Relaxed structures from a DFT study of these cases:
- cleavage on the (111) plane of Co (Fm-3m)
- the (111) surface of Co (Fm-3m); cut between atomic planes 2.00 Å apart

They can include metastable forms, forms that only their symmetry keeps from distorting, and reference structures, such as a clean host or a free molecule. Many lattices were held, and may come from another functional. Learned potentials proposed many of the starting structures, and made any amorphous part.

A slab (8 Co atoms, net moment 12.9 μB), relaxed in PBEsol with the first 2 atoms held:
8
Lattice="2.4523 0 0 1.2262 2.1238 0 0 0 26.5" pbc="T T F"
Co 1.224 0.709 12.257
Co 2.45 1.417 14.259
Co 1.224 0.712 6.299
Co 2.45 1.419 8.237
Co 2.45 0.001 10.276
Co 2.45 0.001 16.24
Co 1.224 0.706 18.279
Co 2.45 1.413 20.217
